Relaxed surfaces of Co5Si3 (P63/mcm)

Miller indices refer to the conventional cell with roughly a = 6.6 Å, c = 4.7 Å. A slab's termination, or an adsorbate's site, needn't be the most stable one. Unless it was free, the lattice is the bulk crystal's, which may come from another functional.

A (10-10) slab (20 Co and 12 Si atoms, net moment 21.7 μB), relaxed in r2SCAN with the first 12 atoms held:
32
Lattice="4.6274 0 0 0 6.606 0 0 0 24.0041" pbc="T T F"
Si 1.157 2.012 10.495
Si 3.471 4.594 10.495
Co 0 0 10.824
Co 2.314 0 10.824
Co 3.471 2.461 11.273
Co 1.157 4.145 11.273
Si 3.471 0.721 12.731
Co 1.157 1.62 12.731
Co 3.471 4.986 12.731
Si 1.157 5.885 12.731
Co 3.471 2.461 14.189
Co 1.157 4.145 14.189
Si 1.157 2.534 6.856
Si 3.471 4.072 6.856
Co 3.471 1.805 7.092
Co 1.157 4.801 7.092
Co 1.157 0.894 8.481
Co 3.471 5.712 8.481
Co 0 3.303 8.924
Co 2.314 3.303 8.924
Si 3.471 1.272 9.225
Si 1.157 5.334 9.225
Co 0 0 14.646
Co 2.314 0 14.646
Si 1.157 2.017 14.975
Si 3.471 4.589 14.975
Co 0 3.303 16.475
Co 2.314 3.303 16.475
Si 3.471 1.32 16.554
Si 1.157 5.286 16.554
Co 1.157 0.884 16.857
Co 3.471 5.722 16.857

A (21-30) slab (50 Co and 30 Si atoms, net moment 55.5 μB), relaxed in r2SCAN:
80
Lattice="4.6274 0 0 0 17.4778 0 0 0 24.0857" pbc="T T F"
Si 3.471 0.518 7.032
Si 3.471 14.373 7.102
Co 3.471 7.908 7.339
Si 1.157 8.718 7.367
Co 0.004 2.482 7.508
Co 2.31 2.482 7.508
Si 3.471 10.062 7.731
Co 3.471 12.263 7.743
Co 3.471 4.922 7.847
Co 1.157 13.538 7.858
Si 1.157 4.427 7.968
Co 2.333 16.162 8.058
Co 4.608 16.162 8.058
Si 1.157 0.645 8.161
Co 1.157 10.974 8.306
Co 1.157 6.632 8.4
Si 3.471 6.734 9.183
Si 3.471 3.207 9.29
Co 3.471 14.069 9.427
Co 3.471 0.938 9.456
Co 2.315 8.778 9.535
Co 4.626 8.778 9.535
Si 1.157 14.934 9.625
Co 1.157 2.343 9.925
Co 3.471 11.188 9.921
Si 3.471 16.255 10.078
Co 0.016 4.98 10.244
Co 2.298 4.98 10.244
Co 1.157 12.807 10.435
Co 1.157 17.219 10.363
Si 1.157 10.533 10.506
Si 1.157 7.031 10.603
Si 3.471 12.966 11.365
Co 3.471 2.822 11.499
Co 3.471 7.173 11.495
Si 3.471 9.434 11.462
Co 0.003 14.985 11.669
Co 2.311 14.985 11.669
Si 1.157 3.68 11.808
Co 3.471 17.459 12.001
Co 1.157 8.757 12.085
Si 3.471 5.059 12.278
Co 2.317 11.232 12.417
Co 4.624 11.232 12.417
Co 1.157 1.566 12.59
Co 1.157 5.917 12.587
Si 1.157 16.782 12.623
Si 1.157 13.251 12.721
Si 3.471 1.708 13.483
Si 3.471 15.684 13.579
Co 3.471 8.998 13.723
Co 3.471 13.41 13.65
Co 2.33 3.759 13.842
Co 4.611 3.759 13.842
Si 1.157 9.961 14.007
Co 3.471 6.396 14.161
Co 1.157 15.029 14.165
Si 3.471 11.283 14.46
Co 1.157 7.801 14.63
Co 0.001 17.439 14.551
Co 2.312 17.439 14.551
Co 1.157 12.148 14.659
Si 1.157 5.532 14.796
Si 1.157 2.005 14.903
Co 3.471 2.107 15.686
Co 3.471 15.243 15.78
Si 3.471 8.094 15.924
Co 0.02 10.055 16.028
Co 2.294 10.055 16.028
Si 3.471 4.312 16.118
Co 1.157 3.817 16.239
Co 3.471 12.679 16.228
Co 1.157 13.954 16.342
Si 1.157 16.155 16.354
Co 2.318 6.257 16.577
Co 4.623 6.257 16.577
Si 3.471 0.021 16.719
Co 1.157 0.831 16.746
Si 1.157 11.844 16.983
Si 1.157 8.221 17.054

A (11-21) slab (40 Co and 24 Si atoms, net moment 43.8 μB), relaxed in r2SCAN:
64
Lattice="8.0655 0 0 -0.0505 8.0653 0 0 0 24.7994" pbc="T T F"
Co 0.118 5.78 7.347
Co 2.331 5.023 7.445
Si 0.59 3.518 7.545
Si 3.743 0.75 7.838
Co 1.198 1.208 7.834
Si 4.492 4.397 8.129
Co 2.768 2.824 8.278
Co 6.622 3.924 8.416
Si 6.22 6.312 8.381
Co 3.912 6.587 8.398
Si 1.693 6.897 8.611
Si 6.802 1.751 8.651
Co 7.821 7.919 9.102
Co 5.304 0.078 9.481
Co 4.753 2.647 9.688
Co 8.019 5.338 9.716
Co 0.769 2.78 9.841
Co 2.75 0.736 9.889
Co 2.834 4.665 9.891
Co 5.317 5.329 10.414
Si 6.813 3.601 10.629
Si 3.621 6.831 10.667
Si 6.939 7.035 10.934
Co 6.664 1.274 11.039
Co 1.274 6.707 10.996
Si 0.888 0.919 11.154
Si 4.422 1.182 11.433
Si 1.198 4.417 11.471
Co 2.708 2.712 11.735
Co 5.285 3.342 12.291
Co 8.012 2.662 12.385
Co 3.311 5.346 12.395
Co 7.309 5.34 12.405
Co 2.607 8.024 12.414
Co 5.334 7.344 12.508
Co 7.912 7.975 13.064
Si 1.356 6.269 13.328
Si 6.248 1.439 13.366
Si 1.716 1.701 13.646
Co 4.006 1.346 13.76
Co 1.28 3.979 13.803
Si 3.68 3.651 13.866
Si 6.998 3.855 14.132
Si 3.806 7.085 14.171
Co 5.303 5.357 14.385
Co 7.92 1.884 14.91
Co 7.786 6.021 14.908
Co 1.785 7.906 14.958
Co 2.601 5.348 15.084
Co 5.866 8.039 15.111
Co 5.366 2.543 15.318
Co 2.798 2.767 15.697
Si 3.868 0.869 16.148
Si 0.861 3.789 16.189
Co 6.708 4.099 16.401
Si 4.399 4.374 16.419
Co 3.997 6.762 16.383
Co 7.852 7.862 16.522
Si 6.127 6.289 16.67
Co 1.406 1.413 16.966
Si 6.926 1.871 16.961
Si 1.964 7.168 17.254
Co 0.223 5.663 17.354
Co 2.436 4.906 17.453

A (11-21) slab (40 Co and 24 Si atoms, net moment 45.1 μB), relaxed in r2SCAN with the first 23 atoms held:
64
Lattice="8.0655 0 0 -0.0505 8.0653 0 0 0 24.48" pbc="T T F"
Co 5.284 5.317 10.481
Co 7.989 1.992 11.115
Co 5.31 2.638 11.128
Co 2.604 5.326 11.128
Co 7.99 5.972 11.141
Co 1.941 8.002 11.115
Co 5.922 8.027 11.141
Co 2.63 2.647 11.774
Si 4.055 0.909 12.093
Si 0.883 4.061 12.093
Si 4.325 4.353 12.387
Co 6.637 3.973 12.472
Co 3.932 6.662 12.472
Si 6.244 6.283 12.557
Si 6.564 1.661 12.85
Si 1.62 6.574 12.85
Co 7.939 7.989 13.17
Co 2.63 0.578 13.829
Co 0.562 2.634 13.829
Co 4.647 2.608 13.803
Co 2.579 4.663 13.803
Co 7.965 5.309 13.816
Co 5.259 7.998 13.816
Si 7.067 7.112 7.001
Si 0.898 0.904 7.16
Co 6.586 1.155 7.19
Co 1.114 6.593 7.19
Si 4.405 1.38 7.443
Si 1.352 4.413 7.443
Co 2.608 2.624 7.942
Co 8.031 2.673 8.343
Co 2.623 8.047 8.343
Co 5.398 3.369 8.457
Co 3.335 5.419 8.457
Co 7.391 5.402 8.523
Co 5.356 7.425 8.523
Co 7.981 8.032 9.235
Si 6.305 1.443 9.398
Si 1.404 6.314 9.398
Si 1.646 1.657 9.678
Co 3.975 1.279 9.801
Si 3.593 3.615 9.835
Co 1.254 3.983 9.801
Si 7.03 3.878 10.135
Si 3.834 7.054 10.135
Co 5.257 5.29 14.492
Si 6.754 3.595 14.832
Si 3.552 6.776 14.832
Si 6.978 7.021 15.03
Co 6.684 1.293 15.118
Co 1.251 6.692 15.118
Si 0.994 1.001 15.449
Co 2.648 2.664 15.516
Si 4.341 1.202 15.75
Si 1.175 4.348 15.75
Co 5.127 3.292 16.308
Co 3.26 5.147 16.308
Co 7.239 5.283 16.42
Co 5.237 7.272 16.42
Co 7.93 2.676 16.574
Co 2.626 7.947 16.574
Co 7.813 7.862 16.918
Si 6.171 1.278 17.427
Si 1.24 6.178 17.427

A (10-11) slab (30 Co and 18 Si atoms, net moment 32.7 μB), relaxed in r2SCAN with the first 19 atoms held:
48
Lattice="6.606 0 0 3.303 7.3581 0 0 0 24.3241" pbc="T T F"
Si 2.012 2.383 10.118
Co 4.145 1.778 10.608
Co 5.764 5.414 10.642
Si 7.897 4.809 11.132
Co 6.606 2.855 11.225
Co 1.62 0.645 11.525
Si 5.885 0.645 11.525
Co 3.303 5.792 11.824
Si 4.594 3.838 11.917
Co 2.461 3.233 12.407
Co 7.448 6.869 12.441
Si 5.315 6.264 12.931
Co 6.606 4.31 13.024
Co 4.986 2.1 13.323
Si 7.327 2.1 13.323
Co 3.303 7.247 13.623
Si 8.618 5.293 13.716
Co 2.461 0.966 14.24
Co 4.145 4.688 14.206
Co 5.878 2.6 7.32
Si 1.363 1.875 7.504
Co 3.278 7.196 7.625
Si 2.648 4.962 7.698
Co 7.213 6.063 7.706
Si 4.552 0.921 8.022
Co 4.947 5.196 8.096
Co 3.262 2.79 8.186
Co 7.482 3.979 8.921
Co 2.49 0.342 8.958
Si 5.276 3.354 9.339
Co 6.59 1.368 9.425
Si 3.98 6.551 9.714
Co 8.194 6.663 9.816
Co 3.282 4.325 10.02
Si 4.597 0.354 14.753
Co 6.587 5.813 14.805
Si 5.935 3.541 15.095
Co 1.707 3.51 15.151
Co 6.637 1.364 15.415
Si 4.61 6.817 15.725
Co 4.089 2.394 15.819
Co 9.018 6.104 15.876
Si 1.982 1.763 16.709
Co 4.937 4.82 16.652
Co 6.708 7.343 16.673
Si 7.254 5.043 16.968
Co 6.603 2.866 17.178
Si 5.317 0.942 17.263

A (11-20) slab (40 Co and 24 Si atoms, net moment 43.5 μB), relaxed in r2SCAN with the first 22 atoms held:
64
Lattice="4.6274 0 0 0 11.4419 0 0 0 27.1116" pbc="T T F"
Co 1.157 5.721 11.155
Si 3.471 2.236 11.483
Si 3.471 9.206 11.483
Co 1.157 1.458 11.933
Co 1.157 9.984 11.933
Si 3.471 5.721 12.053
Co 0 3.814 12.774
Co 2.314 3.814 12.774
Co 0 7.628 12.774
Co 2.314 7.628 12.774
Si 1.157 5.721 13.496
Co 3.471 1.458 13.616
Co 3.471 9.984 13.616
Si 1.157 2.236 14.065
Si 1.157 9.206 14.065
Co 3.471 5.721 14.394
Co 1.157 0 14.458
Si 3.471 3.485 14.786
Si 3.471 7.957 14.786
Co 1.157 4.263 15.236
Co 1.157 7.179 15.236
Si 3.471 0 15.356
Co 3.471 1.5 7.176
Co 3.471 9.942 7.176
Si 1.157 2.28 7.329
Si 1.157 9.162 7.329
Co 1.157 0 7.937
Si 3.471 3.554 7.969
Si 3.471 7.888 7.969
Co 3.471 5.721 8.359
Co 1.157 4.391 8.68
Co 1.157 7.051 8.68
Si 3.471 0 8.769
Co 0.002 1.937 9.473
Co 2.311 1.937 9.473
Co 0.002 9.505 9.473
Co 2.311 9.505 9.473
Si 1.157 0 10.188
Co 3.471 4.234 10.318
Co 3.471 7.208 10.318
Si 1.157 3.498 10.741
Si 1.157 7.943 10.741
Co 3.471 0 11.124
Co 2.325 1.92 16.074
Co 4.616 1.92 16.074
Co 2.325 9.522 16.074
Co 4.616 9.522 16.074
Si 1.157 0 16.812
Co 3.471 4.391 16.896
Co 3.471 7.051 16.896
Si 1.157 3.463 17.35
Si 1.157 7.979 17.35
Co 1.157 5.721 17.538
Co 3.471 0 17.574
Si 3.471 2.056 18.401
Si 3.471 9.386 18.401
Co 1.157 1.51 18.471
Co 1.157 9.932 18.471
Si 3.471 5.721 18.901
Co 0.004 3.835 19.239
Co 2.31 3.835 19.239
Co 0.004 7.607 19.239
Co 2.31 7.607 19.239
Si 1.157 5.721 20.055

A (20-21) slab (50 Co and 30 Si atoms, net moment 56.2 μB), relaxed in r2SCAN:
80
Lattice="6.606 0 0 3.303 10.8802 0 0 0 26.0316" pbc="T T F"
Si 4.497 10.793 7.082
Co 3.241 0.775 7.433
Si 4.056 4.977 7.484
Co 1.771 4.795 7.634
Co 0.869 2.203 7.738
Co 3.339 8.835 7.795
Si 7.974 10.02 7.837
Si 5.283 1.819 7.956
Co 7.245 7.817 8.187
Co 3.316 2.924 8.475
Si 2.641 6.779 8.451
Co 5.752 4.214 8.819
Co 4.985 7 8.817
Co 5.806 9.69 8.873
Co 9.852 10.833 8.999
Si 2.008 1.128 9.3
Si 1.308 3.709 9.47
Co 3.309 4.883 9.794
Co 4.125 0.709 10.021
Co 7.508 6.16 10.01
Si 4.006 8.875 9.965
Co 8.204 9.004 10.033
Co 6.57 1.923 10.193
Si 4.595 3.08 10.431
Si 5.333 5.705 10.629
Co 3.295 6.882 10.958
Co 5.783 8.096 11.176
Si 9.214 10.849 11.227
Co 4.961 10.866 11.243
Co 2.524 2.64 11.26
Co 6.618 3.886 11.397
Si 2.029 5.06 11.721
Si 7.913 7.683 11.875
Co 3.313 8.841 12.21
Si 0.701 1.903 12.41
Co 4.938 1.948 12.406
Co 4.148 4.614 12.38
Co 7.439 10.066 12.423
Co 6.614 5.868 12.586
Si 4.593 7.019 12.901
Si 5.316 9.653 13.13
Co 3.295 10.804 13.446
Co 1.668 3.844 13.626
Si 5.905 3.889 13.622
Co 2.47 6.606 13.609
Co 2.458 1.178 13.652
Co 6.596 7.831 13.821
Si 8.602 8.989 14.157
Si 4.577 0.731 14.31
Co 6.594 1.906 14.634
Co 4.082 3.152 14.772
Co 4.948 5.806 14.788
Si 7.301 5.823 14.805
Co 4.126 8.576 14.856
Co 6.614 9.79 15.073
Si 1.273 0.086 15.403
Si 2.011 2.712 15.601
Co 6.642 3.869 15.838
Co 2.481 5.083 16.01
Co 8.311 7.668 15.999
Co 9.007 10.512 16.022
Si 5.903 7.797 16.066
Co 3.297 0.909 16.237
Si 5.298 2.083 16.562
Si 4.598 4.663 16.731
Co 6.663 5.839 17.033
Co 0.854 1.578 17.213
Co 4.103 6.982 17.159
Co 4.924 9.672 17.215
Co 3.29 2.867 17.556
Si 7.268 9.893 17.58
Co 9.27 8.855 17.845
Si 1.323 3.973 18.075
Si 8.541 6.652 18.194
Co 6.57 7.837 18.237
Co 5.737 3.589 18.294
Co 4.835 0.997 18.398
Si 2.55 0.815 18.548
Co 3.365 5.017 18.599
Si 5.412 5.879 18.95

A (11-20) slab (40 Co and 24 Si atoms, net moment 42.8 μB), relaxed in r2SCAN:
64
Lattice="4.6274 0 0 0 11.4419 0 0 0 27.2956" pbc="T T F"
Si 3.471 2.197 7.399
Si 3.471 9.245 7.399
Co 3.471 0 7.572
Co 1.157 1.251 7.965
Co 1.157 10.191 7.965
Si 3.471 5.721 8.057
Co 2.329 3.774 8.695
Co 4.612 3.774 8.695
Co 2.329 7.668 8.695
Co 4.612 7.668 8.695
Si 1.157 5.721 9.117
Co 3.471 1.438 9.61
Co 3.471 10.004 9.61
Si 1.157 2.232 9.983
Si 1.157 9.21 9.983
Co 1.157 0 10.457
Co 3.471 5.721 10.484
Si 3.471 3.466 10.691
Si 3.471 7.976 10.691
Co 1.157 4.4 11.124
Co 1.157 7.042 11.124
Si 3.471 0 11.353
Co 0.006 1.919 12.017
Co 2.307 1.919 12.017
Co 0.006 9.523 12.017
Co 2.307 9.523 12.017
Si 1.157 0 12.762
Co 3.471 4.244 12.818
Co 3.471 7.198 12.818
Si 1.157 3.503 13.266
Si 1.157 7.939 13.266
Co 1.157 5.721 13.64
Co 3.471 0 13.656
Si 3.471 2.218 14.03
Si 3.471 9.224 14.03
Co 1.157 1.477 14.477
Si 3.471 5.721 14.534
Co 1.157 9.965 14.477
Co 2.32 3.802 15.279
Co 4.621 3.802 15.279
Co 2.32 7.64 15.279
Co 4.621 7.64 15.279
Si 1.157 5.721 15.942
Co 3.471 1.321 16.171
Co 3.471 10.12 16.171
Si 1.157 2.255 16.605
Si 1.157 9.187 16.605
Co 1.157 0 16.811
Co 3.471 5.721 16.839
Si 3.471 3.489 17.313
Si 3.471 7.953 17.313
Co 1.157 4.283 17.686
Co 1.157 7.158 17.686
Si 3.471 0 18.178
Co 0.015 1.947 18.601
Co 2.298 1.947 18.601
Co 0.015 9.494 18.601
Co 2.298 9.494 18.601
Si 1.157 0 19.239
Co 3.471 4.47 19.33
Co 3.471 6.972 19.33
Co 1.157 5.721 19.723
Si 1.157 3.524 19.897
Si 1.157 7.918 19.897
